Relaxed point defects in Hg3CdSe4 (Pmn21)

Each is one defect in a periodic cell, named by the atoms that it adds and removes. Nearby atoms may have rearranged, and its site needn't be the most stable one. Unless it was free, the lattice is the bulk crystal's, which may come from another functional.

Hg in place of one Se atom (Cd6Hg19Se23, charge +1, atomic moments summing to 0.6 μB), relaxed in r2SCAN+rVV10:
48
Lattice="0 7.5079 -7.0987 8.6683 0 -7.0987 -8.6683 -7.5079 -7.0987" pbc="T T T"
Cd 0.039 -1.538 -17.88
Hg 2.583 2.737 -17.916
Hg 0.016 1.276 -17.157
Se -2.198 -2.394 -16.87
Hg -0.081 1.245 -14.33
Hg 6.463 4.868 -14.261
Hg -0.002 -6.429 -14.231
Hg 2.129 -2.569 -14.187
Hg -2.153 -2.524 -14.203
Cd -4.329 1.207 -14.217
Cd 4.32 1.232 -14.115
Se -2.16 -5.073 -13.395
Se -4.368 -1.305 -13.382
Se -0.007 -1.302 -13.306
Se 2.143 2.415 -13.29
Se -2.241 2.441 -13.24
Hg -2.491 -4.677 -10.86
Hg -4.176 -1.214 -10.782
Hg 4.329 6.342 -10.811
Cd 0.02 -1.212 -10.695
Hg 2.204 2.648 -10.659
Hg -6.499 -4.887 -10.59
Hg 4.312 -1.139 -10.631
Hg -2.165 2.562 -10.579
Hg 6.501 2.593 -10.647
Se -4.311 -6.212 -9.766
Se 0.032 1.285 -9.821
Se -2.176 5.087 -9.798
Se 2.178 5.138 -9.779
Se 2.142 -2.46 -9.726
Se -6.409 -2.375 -9.748
Se -4.323 1.203 -9.675
Se 4.331 1.341 -9.736
Se -2.098 -2.439 -9.64
Hg -0.009 1.157 -7.2
Hg 2.178 4.806 -7.163
Cd 4.293 1.222 -7.107
Hg 2.134 -2.622 -7.035
Hg -2.228 -2.564 -6.914
Se -6.52 -5.091 -6.262
Se 4.328 -1.291 -6.32
Se 0.004 6.114 -6.272
Se -4.399 -1.272 -6.186
Se -0.007 -1.297 -6.196
Se -2.144 2.418 -6.202
Se 2.141 2.391 -6.153
Cd -0.001 -1.178 -3.563
Se -0.002 1.315 -2.666

Hg in place of one Se atom (Cd12Hg37Se47, charge +2), relaxed in r2SCAN+rVV10:
96
Lattice="8.6683 7.5079 -7.0987 -8.6683 7.5079 -7.0987 0 15.0158 7.0987" pbc="T T T"
Cd -0.006 13.757 -10.602
Cd -0.004 21.292 -10.216
Se 0.029 23.833 -9.763
Se -2.164 12.54 -9.71
Se 2.171 12.55 -9.732
Se 0.027 16.244 -9.726
Hg -6.121 12.206 -7.248
Hg 6.078 12.222 -7.242
Cd -4.342 16.23 -7.15
Hg -0.035 8.69 -7.131
Hg 2.116 12.477 -7.078
Hg -0.039 16.227 -7.071
Cd 4.293 16.229 -7.143
Hg 2.157 19.939 -7.077
Hg -2.19 19.964 -7.069
Hg -0.038 23.76 -7.071
Cd -4.394 8.732 -7.044
Cd 4.345 8.737 -7.046
Hg -2.177 12.506 -7.042
Se -6.596 9.923 -6.158
Se 6.544 9.931 -6.15
Se -2.199 9.98 -6.244
Se 2.151 9.969 -6.245
Se -4.358 13.784 -6.153
Se 4.297 13.777 -6.165
Se -2.213 17.471 -6.201
Se 2.161 17.457 -6.199
Se -0.012 21.238 -6.225
Se -2.209 24.998 -6.189
Se 2.154 24.983 -6.184
Se -0.015 13.739 -6.147
Se -0.018 28.733 -6.149
Hg -4.385 6.314 -3.618
Hg 4.424 6.31 -3.623
Hg -2.136 10.076 -3.62
Hg 2.208 10.088 -3.622
Cd -0.009 21.289 -3.578
Cd -0.003 6.264 -3.476
Hg -6.471 10 -3.481
Hg 6.541 9.997 -3.464
Hg -4.262 13.834 -3.468
Cd -0.004 13.77 -3.505
Hg 4.277 13.84 -3.491
Hg -6.42 17.609 -3.467
Hg -2.098 17.574 -3.537
Hg 2.173 17.591 -3.539
Hg -4.311 21.356 -3.527
Hg 4.313 21.351 -3.526
Hg -2.125 25.07 -3.53
Hg 2.186 25.073 -3.523
Hg 6.488 17.588 -3.438
Se -2.192 5.028 -2.686
Se 2.202 5.05 -2.694
Se -4.277 8.78 -2.66
Se 0.028 8.778 -2.693
Se 4.323 8.781 -2.668
Se -6.459 12.523 -2.669
Se 6.457 12.522 -2.668
Se 0.029 16.261 -2.67
Se -2.154 20.061 -2.657
Se 2.147 20.072 -2.655
Se 0.021 23.768 -2.671
Se -2.145 12.513 -2.607
Se 2.152 12.524 -2.623
Se -4.287 16.315 -2.619
Se 4.324 16.31 -2.613
Se -6.503 20.096 -2.646
Se 6.501 20.091 -2.649
Se -4.309 23.83 -2.595
Se 4.35 23.828 -2.596
Hg -0.047 1.092 -0.14
Hg -0.048 9.226 -0.144
Hg 2.193 12.461 0.041
Cd -4.356 16.245 0.024
Hg -0.045 16.177 -0.02
Cd 4.299 16.243 0.032
Hg -6.534 19.953 0.011
Hg -2.145 20 -0.002
Hg 2.101 19.979 -0.002
Hg 6.484 19.979 0.009
Hg -2.225 12.486 0.068
Hg -0.024 6.218 0.895
Se 2.198 9.946 0.944
Se -0.009 13.696 0.901
Se -4.377 13.762 0.91
Se 4.33 13.758 0.909
Se -2.184 17.493 0.86
Se 2.126 17.481 0.861
Se -4.349 21.246 0.855
Se 4.3 21.251 0.854
Se -2.256 9.96 0.966
Se -0.016 21.26 0.981
Cd -0.002 13.788 3.54
Hg -2.171 17.519 3.498
Hg 2.245 17.549 3.494
Se 0.029 16.298 4.365

Hg in place of one Se atom (Cd6Hg19Se23, charge +2), relaxed in HSE06:
48
Lattice="0 7.5079 -7.0987 8.6683 0 -7.0987 -8.6683 -7.5079 -7.0987" pbc="T T T"
Hg 2.228 2.52 -17.761
Cd 0.02 -1.239 -17.707
Se -2.172 -2.477 -16.923
Se 0.022 1.268 -16.884
Hg -2.593 -2.819 -14.401
Hg 2.543 -2.83 -14.42
Hg -0.037 -6.427 -14.32
Hg -0.038 1.702 -14.329
Cd -4.398 1.2 -14.248
Cd 4.327 1.154 -14.222
Hg 6.497 4.929 -14.193
Se -2.149 -5.105 -13.309
Se -4.375 -1.269 -13.33
Hg -0.016 -1.294 -13.309
Se 2.2 2.412 -13.258
Se -2.263 2.424 -13.25
Hg -6.439 -4.996 -10.717
Hg -2.14 -4.965 -10.671
Hg -4.24 -1.162 -10.695
Hg 6.551 2.513 -10.718
Hg 4.309 6.326 -10.695
Hg 4.357 -1.166 -10.552
Hg -2.145 2.594 -10.575
Hg 2.251 2.589 -10.584
Cd 0.005 -1.223 -10.141
Se -4.304 -6.217 -9.764
Se -6.451 -2.466 -9.843
Se 0.029 1.325 -9.768
Se -2.195 -2.509 -9.693
Se 2.201 -2.511 -9.74
Se -4.31 1.283 -9.746
Se 4.379 1.316 -9.719
Se -2.142 5.076 -9.745
Se 2.165 5.076 -9.75
Hg 2.173 -2.593 -7.061
Hg -0.027 1.189 -7.102
Cd 4.316 1.175 -7.078
Hg 2.094 4.925 -7.106
Hg -2.217 -2.557 -6.988
Se -6.568 -5.105 -6.207
Se -0.006 -1.319 -6.224
Se 4.33 -1.308 -6.229
Se -2.2 2.427 -6.249
Se 2.161 2.436 -6.246
Se -0.021 6.193 -6.152
Se -4.39 -1.297 -6.138
Cd 0.019 -1.21 -3.578
Se 0.037 1.286 -2.718

Hg in place of one Se atom (Cd6Hg19Se23, charge +1, atomic moments summing to 0.6 μB), relaxed in HSE06:
48
Lattice="0 7.5079 -7.0987 8.6683 0 -7.0987 -8.6683 -7.5079 -7.0987" pbc="T T T"
Cd -0.038 -1.231 -17.72
Hg 2.211 2.523 -17.735
Se -2.224 -2.481 -17.01
Se 0.011 1.268 -16.809
Hg 2.496 -2.869 -14.431
Hg -2.051 -2.725 -14.395
Hg -0.131 -6.433 -14.332
Cd 4.289 1.12 -14.261
Cd -4.437 1.164 -14.198
Hg -0.076 1.742 -14.246
Hg 6.511 4.943 -14.144
Se -4.241 -1.334 -13.438
Se -2.179 -5.118 -13.28
Hg 0.063 -1.209 -13.239
Se 2.201 2.421 -13.248
Se -2.315 2.479 -13.241
Hg -4.237 -1.214 -10.832
Hg 6.543 2.527 -10.768
Hg -6.438 -4.946 -10.723
Hg 4.297 6.392 -10.708
Hg -2.121 -4.943 -10.631
Hg 2.246 2.626 -10.551
Hg 4.315 -1.189 -10.513
Hg -2.168 2.618 -10.545
Cd 0.043 -1.133 -10.373
Se -6.462 -2.428 -9.85
Se -4.322 1.241 -9.784
Se 2.149 5.121 -9.768
Se -4.321 -6.168 -9.732
Se -2.151 -2.451 -9.733
Se 2.161 -2.509 -9.722
Se 4.372 1.318 -9.741
Se 0.023 1.383 -9.737
Se -2.158 5.1 -9.723
Hg 2.189 -2.594 -7.06
Hg -2.269 -2.512 -7.053
Hg -0.034 1.166 -7.095
Cd 4.312 1.22 -7.1
Hg 2.194 4.949 -7.11
Se -2.234 2.406 -6.297
Se 2.144 2.447 -6.252
Se -6.61 -5.13 -6.204
Se -0.027 -1.336 -6.236
Se 4.325 -1.278 -6.246
Se 0.021 6.178 -6.173
Se -4.437 -1.311 -6.128
Cd -0.011 -1.196 -3.604
Se 0.022 1.303 -2.735

Hg in place of one Se atom (Cd6Hg19Se23, charge -4), relaxed in HSE06:
48
Lattice="0 7.5079 -7.0987 8.6683 0 -7.0987 -8.6683 -7.5079 -7.0987" pbc="T T T"
Cd 0.032 -1.097 -17.908
Hg 2.127 2.432 -17.878
Se -2.207 -2.379 -17.158
Se -0.03 1.337 -16.848
Hg -1.046 -2.581 -14.654
Hg 1.175 -0.262 -14.537
Hg 6.4 4.926 -14.306
Hg 0.014 -6.212 -14.19
Cd 4.206 1.258 -14.202
Cd -4.204 1.14 -14.147
Se -4.19 -1.42 -13.487
Se -2.214 -5.013 -13.44
Se 4.094 -1.253 -13.385
Se -1.998 2.461 -13.444
Se 2.017 2.418 -13.273
Hg -1.326 -0.354 -12.687
Hg 0.991 -2.599 -12.634
Hg -4.467 -1.229 -10.869
Hg -2.012 -4.845 -10.821
Hg 4.238 -1.217 -10.794
Hg -2.166 2.501 -10.828
Hg -6.459 -4.75 -10.67
Hg 2.283 2.577 -10.698
Hg 6.526 2.601 -10.719
Hg 4.294 6.524 -10.624
Cd 0.125 -1.247 -10.317
Se -4.31 1.273 -9.784
Se 4.385 1.273 -9.751
Se -2.196 5.033 -9.848
Se 2.15 5.101 -9.807
Se -4.302 -6.049 -9.74
Se -2.235 -2.399 -9.738
Se -6.553 -2.339 -9.72
Se 0.055 1.352 -9.691
Se 2.31 -2.558 -9.514
Hg -2.511 -2.604 -7.077
Cd 4.299 1.244 -7.102
Hg 2.185 5.125 -7.108
Hg 0.017 1.147 -7.05
Hg 2.19 -2.608 -6.859
Se -0.082 6.228 -6.357
Se -6.394 -5.093 -6.343
Se -2.225 2.443 -6.294
Se -0.106 -1.333 -6.218
Se 4.34 -1.222 -6.196
Se 2.15 2.521 -6.242
Cd -0.023 -1.176 -3.583
Se 0.017 1.328 -2.726

Hg in place of one Se atom (Cd6Hg19Se23, charge -2), relaxed in HSE06:
48
Lattice="0 7.5079 -7.0987 8.6683 0 -7.0987 -8.6683 -7.5079 -7.0987" pbc="T T T"
Hg 2.141 2.39 -18.072
Cd -0.073 -1.174 -17.862
Se 0.086 1.295 -16.879
Se -2.163 -2.384 -16.748
Hg 6.392 4.964 -14.427
Hg 1.356 -1.923 -14.342
Hg 0.215 -6.402 -14.207
Cd 4.344 1.23 -14.246
Hg -1.064 -3.185 -14.122
Hg 0.594 0.756 -14.128
Cd -4.243 1.129 -14.139
Se -4.139 -1.399 -13.431
Se 3.93 -1.256 -13.39
Se -1.944 2.36 -13.427
Se 2.328 2.636 -13.26
Se -2.114 -5.431 -13.196
Hg -1.327 -0.743 -12.505
Hg -4.467 -1.157 -10.824
Hg -2.086 2.455 -10.797
Hg 4.158 -1.134 -10.743
Hg 6.599 2.766 -10.717
Hg 4.401 6.327 -10.707
Hg -6.421 -4.974 -10.559
Hg -2.04 -4.868 -10.578
Hg 2.311 2.595 -10.629
Cd -0.075 -1.16 -10.007
Se -6.569 -2.43 -9.886
Se 2.106 -2.548 -9.795
Se -4.307 1.323 -9.809
Se 4.446 1.314 -9.764
Se 2.14 5.122 -9.822
Se -4.256 -6.212 -9.722
Se -2.342 -2.448 -9.598
Se 0.088 1.433 -9.614
Hg 2.01 -2.433 -7.105
Cd 4.303 1.205 -7.133
Hg 2.249 5.09 -7.141
Hg -2.712 -2.757 -6.941
Hg 0.101 1.266 -6.911
Se -6.382 -4.933 -6.455
Se -0.222 -1.288 -6.298
Se 4.29 -1.287 -6.272
Se -2.167 2.505 -6.258
Se -0.05 6.112 -6.314
Se 2.259 2.535 -6.168
Cd -0.045 -1.202 -3.65
Se -2.266 -2.467 -2.857
Se -0.007 1.282 -2.711

Hg in place of one Se atom (Cd6Hg19Se23), relaxed in HSE06:
48
Lattice="0 7.5079 -7.0987 8.6683 0 -7.0987 -8.6683 -7.5079 -7.0987" pbc="T T T"
Cd 0.01 -1.337 -17.823
Hg 2.202 2.504 -17.819
Se -2.198 -2.411 -16.91
Se 0.015 1.228 -16.896
Hg -1.092 -2.909 -14.461
Hg 1.683 -2.848 -14.411
Hg -0.095 1.814 -14.377
Hg 6.482 4.874 -14.262
Hg -0.077 -6.503 -14.165
Cd -4.317 1.026 -14.219
Cd 4.229 1.045 -14.241
Se -3.915 -1.464 -13.544
Se -2.182 -5.151 -13.346
Se 3.919 -1.415 -13.338
Se -2.297 2.519 -13.259
Se 2.176 2.495 -13.299
Hg 0.184 -0.697 -12.83
Hg -4.244 -1.138 -10.992
Hg -2.106 -4.972 -10.724
Hg -6.468 -4.905 -10.655
Hg 4.255 -1.153 -10.713
Hg 6.548 2.627 -10.655
Hg 4.278 6.402 -10.692
Hg -2.136 2.577 -10.577
Hg 2.207 2.592 -10.618
Cd -0.036 -1.104 -10.04
Se -6.393 -2.388 -9.904
Se -4.312 1.242 -9.781
Se 4.34 1.302 -9.768
Se -2.227 5.109 -9.807
Se 2.145 5.102 -9.778
Se -4.308 -6.168 -9.748
Se -2.212 -2.486 -9.735
Se 2.133 -2.519 -9.734
Se 0.017 1.449 -9.568
Hg -2.487 -2.484 -7.094
Hg 2.111 -2.477 -7.066
Cd 4.291 1.159 -7.126
Hg 2.418 5.008 -7.092
Hg -0.045 1.265 -6.882
Se 0.066 6.023 -6.267
Se -6.489 -5.28 -6.24
Se -0.152 -1.323 -6.225
Se 4.333 -1.315 -6.236
Se -2.324 2.393 -6.207
Se 2.194 2.459 -6.206
Cd -0.019 -1.169 -3.563
Se 0.014 1.318 -2.657

Hg in place of one Se atom (Cd6Hg19Se23, charge -3, atomic moments summing to 0.6 μB), loosely relaxed in HSE06:
48
Lattice="0 7.5079 -7.0987 8.6683 0 -7.0987 -8.6683 -7.5079 -7.0987" pbc="T T T"
Hg 2.201 2.437 -17.963
Cd 0.141 -1.093 -17.886
Se -2.093 -2.377 -17.068
Se 0.108 1.339 -16.839
Hg 0.965 -0.502 -14.484
Hg -1.755 -2.559 -14.42
Hg 6.436 4.981 -14.299
Hg 0.171 -6.283 -14.226
Cd -4.147 1.202 -14.183
Cd 4.281 1.283 -14.241
Se -4.237 -1.348 -13.467
Se -2.139 -5.159 -13.448
Se 3.927 -1.198 -13.389
Se 2.013 2.349 -13.412
Se -1.969 2.538 -13.436
Hg 0.468 -2.867 -12.56
Hg -1.321 -0.19 -12.501
Hg -1.89 -4.86 -10.811
Hg -4.409 -1.19 -10.819
Hg 4.287 -1.117 -10.811
Hg 2.28 2.529 -10.845
Hg -2.118 2.596 -10.814
Hg 6.614 2.592 -10.699
Hg 4.349 6.463 -10.674
Hg -6.338 -4.75 -10.572
Cd 0.04 -1.177 -10.161
Se 2.194 5.064 -9.881
Se -4.184 -6.114 -9.781
Se -4.255 1.325 -9.823
Se 4.407 1.348 -9.769
Se 2.268 -2.49 -9.662
Se -2.258 -2.437 -9.71
Se -6.476 -2.324 -9.669
Se 0.087 1.433 -9.644
Hg 2.209 4.996 -7.216
Hg -2.701 -2.577 -7.057
Cd 4.304 1.164 -7.122
Hg 2.043 -2.65 -6.991
Hg 0.085 1.21 -6.989
Se -6.332 -5.009 -6.399
Se -0.165 -1.305 -6.277
Se -2.191 2.484 -6.271
Se 0.002 6.2 -6.324
Se 4.272 -1.314 -6.236
Se 2.238 2.511 -6.172
Cd 0.026 -1.176 -3.643
Se -2.183 -2.397 -2.752
Se 0.106 1.316 -2.747

Hg in place of one Se atom (Cd6Hg19Se23, charge -1, atomic moments summing to 0.7 μB), relaxed in HSE06:
48
Lattice="0 7.5079 -7.0987 8.6683 0 -7.0987 -8.6683 -7.5079 -7.0987" pbc="T T T"
Hg 2.182 2.416 -17.986
Cd -0.014 -1.263 -17.888
Se 0.07 1.225 -16.923
Se -2.153 -2.413 -16.828
Hg 6.413 4.957 -14.393
Hg -1.148 -2.962 -14.301
Hg 0.468 0.766 -14.262
Hg 0.145 -6.376 -14.203
Hg 1.461 -2.033 -14.21
Cd 4.351 1.222 -14.238
Cd -4.317 1.181 -14.13
Se -4.168 -1.359 -13.447
Se -2.009 2.381 -13.426
Se 3.965 -1.252 -13.348
Se 2.253 2.513 -13.266
Se -2.093 -5.204 -13.237
Hg -1.399 -0.602 -12.438
Hg -4.496 -1.151 -10.851
Hg -2.096 2.493 -10.796
Hg 4.189 -1.141 -10.692
Hg 6.595 2.683 -10.701
Hg 4.347 6.352 -10.683
Hg -6.418 -4.952 -10.592
Hg -2.068 -4.892 -10.573
Hg 2.3 2.558 -10.612
Cd -0.038 -1.15 -9.991
Se 2.119 -2.547 -9.76
Se -6.531 -2.437 -9.828
Se -4.298 1.304 -9.806
Se 2.14 5.092 -9.83
Se -4.269 -6.205 -9.721
Se -2.313 -2.435 -9.661
Se 4.434 1.305 -9.729
Se 0.068 1.433 -9.611
Hg 2.242 5.036 -7.151
Hg 2.036 -2.506 -7.071
Cd 4.345 1.217 -7.085
Hg -2.629 -2.687 -7.017
Hg 0.07 1.237 -6.918
Se -6.458 -4.907 -6.381
Se -0.195 -1.314 -6.28
Se 4.293 -1.294 -6.25
Se -0.031 6.137 -6.323
Se -2.181 2.497 -6.244
Se 2.241 2.505 -6.175
Cd -0.041 -1.204 -3.629
Se -2.252 -2.468 -2.822
Se 0.022 1.279 -2.704

Se in place of one Hg atom (Cd6Hg17Se25, charge +2), relaxed in r2SCAN+rVV10:
48
Lattice="0 7.5079 -7.0987 8.6683 0 -7.0987 -8.6683 -7.5079 -7.0987" pbc="T T T"
Cd 0.056 -1.204 -17.691
Se 2.313 2.453 -17.729
Se -0.031 1.349 -16.954
Se -2.155 -2.438 -16.924
Hg -2.311 -2.602 -14.317
Hg 0.064 1.151 -14.298
Cd 4.283 1.245 -14.289
Hg -0.237 -6.541 -14.229
Hg 2.168 -2.321 -14.103
Cd -4.367 1.192 -14.079
Hg 6.481 4.891 -14.14
Se -0.121 -1.329 -13.359
Se -2.143 2.408 -13.394
Se -2.205 -5.052 -13.297
Se -4.406 -1.317 -13.317
Se 2.153 2.43 -13.313
Hg -1.905 2.706 -10.799
Hg 4.345 6.288 -10.753
Hg -6.406 -5.023 -10.666
Hg -2.353 -4.845 -10.664
Hg -4.404 -1.413 -10.696
Cd -0.012 -1.24 -10.739
Hg 4.47 -1.114 -10.708
Hg 6.504 2.547 -10.657
Hg 2.148 2.576 -10.623
Se 2.218 -2.417 -9.866
Se -4.258 1.291 -9.92
Se 0.008 1.211 -9.767
Se 2.168 5.071 -9.784
Se -6.533 -2.536 -9.657
Se -2.158 -2.406 -9.726
Se 4.319 1.323 -9.737
Se -2.129 5.075 -9.721
Se -4.327 -6.282 -9.64
Hg 2.148 -2.629 -7.199
Hg 2.145 4.84 -7.169
Hg -2.082 -2.576 -7.066
Hg -0.041 1.139 -7.108
Cd 4.31 1.193 -7.095
Se 4.3 -1.313 -6.284
Se -4.257 -1.25 -6.261
Se 0.057 -1.329 -6.168
Se -2.204 2.388 -6.231
Se 2.14 2.396 -6.192
Se 0.024 6.108 -6.13
Se -6.543 -5.055 -5.937
Cd 0.021 -1.159 -3.518
Se 0.022 1.327 -2.616

Se in place of one Hg atom (Cd6Hg17Se25, charge -2), loosely relaxed in r2SCAN+rVV10:
48
Lattice="0 7.5079 -7.0987 8.6683 0 -7.0987 -8.6683 -7.5079 -7.0987" pbc="T T T"
Se -0.508 -0.152 -20.146
Cd -0.121 -0.718 -17.601
Se -2.083 -2.382 -16.821
Se 0.037 1.72 -16.626
Hg 6.574 4.618 -14.536
Hg 2.256 -2.807 -14.415
Cd 4.132 1.137 -14.287
Cd -4.559 1.316 -14.256
Hg -2.076 -2.653 -14.125
Hg -0.14 1.181 -14.03
Se -4.268 -1.205 -13.41
Se -2.339 2.522 -13.37
Se 4.524 6.096 -13.414
Se -2 -5.108 -13.312
Se 0.113 -1.308 -13.306
Se 2.112 2.482 -13.276
Hg 2.179 -4.82 -10.979
Hg -6.69 -4.904 -10.878
Hg 6.843 2.64 -10.753
Hg 4.557 6.474 -10.76
Hg -2.195 -4.839 -10.713
Hg -4.455 -1.087 -10.746
Cd 0.002 -1.126 -10.674
Hg 4.229 -0.999 -10.723
Hg -2.161 2.629 -10.722
Hg 2.339 2.616 -10.618
Se 2.248 5.199 -9.965
Se -6.645 -2.312 -9.913
Se -4.402 -6.071 -9.814
Se 2.16 -2.384 -9.783
Se -2.224 -2.284 -9.808
Se -4.396 1.433 -9.813
Se 0.032 1.399 -9.832
Se 4.506 1.424 -9.737
Hg 2.331 5.033 -7.352
Hg -2.154 -2.452 -7.158
Hg 0.02 1.184 -7.161
Hg 2.272 -2.519 -7.103
Cd 4.543 1.132 -7.068
Se -6.863 -5.18 -6.41
Se 2.301 2.348 -6.391
Se -4.424 -1.323 -6.278
Se 0.046 -1.309 -6.187
Se -2.299 2.199 -6.249
Se 0.104 5.017 -5.996
Cd 0.059 -0.929 -3.531
Se -2.157 -2.31 -2.867
Se 0.087 1.412 -2.375

Se in place of one Hg atom (Cd6Hg17Se25, charge -1, atomic moments summing to 0.6 μB), loosely relaxed in r2SCAN+rVV10:
48
Lattice="0 7.5079 -7.0987 8.6683 0 -7.0987 -8.6683 -7.5079 -7.0987" pbc="T T T"
Hg 2.362 2.655 -18.014
Cd 0.018 -1.214 -17.774
Se 0.093 1.313 -16.987
Se -2.145 -2.49 -16.923
Hg -0.092 1.148 -14.371
Hg -1.996 -2.357 -14.28
Hg 2.333 -2.8 -14.242
Cd 4.225 1.174 -14.215
Cd -4.45 1.301 -14.153
Hg 6.522 4.804 -14.209
Se -1.119 -6.693 -13.848
Se -4.289 -1.24 -13.371
Se -2.193 2.45 -13.351
Se 0.185 -1.278 -13.317
Se 2.079 2.411 -13.337
Se -2.604 -4.767 -13.233
Hg -6.513 -4.955 -10.736
Cd 0.015 -1.194 -10.68
Hg -4.319 -1.148 -10.724
Hg -2.094 2.597 -10.696
Hg 2.242 2.558 -10.689
Hg 4.385 6.377 -10.676
Hg -2.11 -4.947 -10.602
Hg 4.319 -1.162 -10.647
Hg 6.777 2.423 -10.591
Se 2.154 -2.46 -9.756
Se -6.468 -2.428 -9.791
Se -2.149 -2.406 -9.758
Se -4.297 1.34 -9.752
Se 0.035 1.292 -9.78
Se 4.397 1.335 -9.768
Se -2.151 5.082 -9.764
Se 2.175 5.075 -9.844
Se -4.323 -6.178 -9.719
Hg 2.273 4.95 -7.199
Hg 2.168 -2.592 -7.082
Hg -2.128 -2.521 -7.098
Cd 4.204 1.126 -7.147
Hg -0.11 1.157 -7.128
Se -6.742 -5.21 -6.329
Se 2.067 2.442 -6.28
Se -4.337 -1.301 -6.217
Se 4.349 -1.342 -6.236
Se 0.031 6.012 -6.21
Se 0.023 -1.303 -6.116
Se -2.277 2.341 -6.146
Cd 0.005 -1.061 -3.456
Se 0.156 1.32 -2.357

Se in place of one Hg atom (Cd12Hg35Se49), relaxed in r2SCAN+rVV10:
96
Lattice="8.6683 7.5079 -7.0987 -8.6683 7.5079 -7.0987 0 15.0158 7.0987" pbc="T T T"
Cd -0.122 13.857 -10.555
Cd -0.033 21.166 -10.639
Hg -2.054 17.286 -10.532
Se 0.207 16.319 -9.785
Se 0.089 23.679 -9.77
Se -2.223 12.501 -9.728
Se 2.06 12.523 -9.729
Hg -0.404 16.053 -7.303
Hg -2.122 19.993 -7.164
Hg -0.112 8.698 -7.141
Cd 4.279 8.728 -7.086
Cd -4.386 8.771 -7.091
Hg -2.099 12.435 -7.07
Hg -6.399 12.495 -7.124
Hg 2.221 12.488 -7.061
Hg 6.559 12.468 -7.113
Cd -4.415 16.245 -7.054
Cd 4.216 16.282 -7.111
Hg -0.031 23.706 -7.111
Hg 2.183 19.822 -7.04
Se 1.976 17.346 -6.257
Se -6.588 9.969 -6.234
Se -2.213 9.959 -6.153
Se 2.107 9.966 -6.241
Se -4.28 13.758 -6.192
Se 4.377 13.783 -6.233
Se -2.268 17.512 -6.164
Se 0.036 21.211 -6.201
Se -2.194 24.976 -6.225
Se 2.132 25.001 -6.194
Se 6.395 10.004 -6.13
Se 0.018 13.716 -6.131
Se 0.016 28.69 -6.115
Se -5.729 10.424 -3.854
Hg 2.321 17.566 -3.662
Hg -4.497 6.226 -3.598
Hg 4.279 6.263 -3.558
Hg 2.289 10.102 -3.611
Hg 4.381 13.801 -3.569
Hg -6.442 17.552 -3.553
Hg -4.356 21.268 -3.567
Cd 0.004 21.26 -3.551
Hg 4.319 21.293 -3.581
Hg -2.083 25.045 -3.574
Cd -0.043 6.254 -3.541
Hg -1.88 10.01 -3.493
Cd -0.032 13.779 -3.481
Hg -4.285 13.98 -3.548
Hg 6.621 17.484 -3.518
Hg -2 17.554 -3.516
Hg 2.259 25.05 -3.532
Se 2.122 4.989 -2.669
Se -2.228 5.061 -2.668
Se -4.143 8.763 -2.676
Se 6.487 12.412 -2.701
Se -2.187 12.52 -2.663
Se -6.404 12.601 -2.652
Se 2.181 12.56 -2.662
Se -6.535 20.046 -2.655
Se 2.167 20.018 -2.653
Se 6.498 20.009 -2.671
Se 0.056 23.754 -2.683
Se 0.193 8.709 -2.601
Se 4.327 8.741 -2.602
Se 0.118 16.273 -2.649
Se 4.394 16.277 -2.615
Se -4.253 16.407 -2.579
Se -2.159 20.055 -2.645
Se -4.257 23.76 -2.629
Se 4.4 23.778 -2.633
Hg -2.11 12.494 -0.005
Hg 2.207 12.452 -0.005
Hg -0.088 16.215 -0.018
Cd 4.287 16.226 0.032
Hg 2.202 19.937 0.015
Hg -6.452 19.985 -0.004
Hg -2.115 19.957 0.011
Hg 6.531 19.978 -0.012
Hg -0.239 1.107 0.07
Hg -0.122 8.695 0.054
Cd -4.386 16.228 0.059
Se 0.051 6.192 0.917
Se -2.256 9.987 0.904
Se 2.095 9.97 0.903
Se -4.347 13.718 0.86
Se 0.035 13.735 0.932
Se 4.364 13.731 0.884
Se -2.212 17.477 0.94
Se 2.127 17.452 0.913
Se 0.032 21.236 0.916
Se -4.306 21.281 0.865
Se 4.351 21.252 0.887
Cd -0.035 13.795 3.578
Hg 2.272 17.502 3.563
Hg -2.056 17.56 3.611
Se 0.064 16.262 4.515
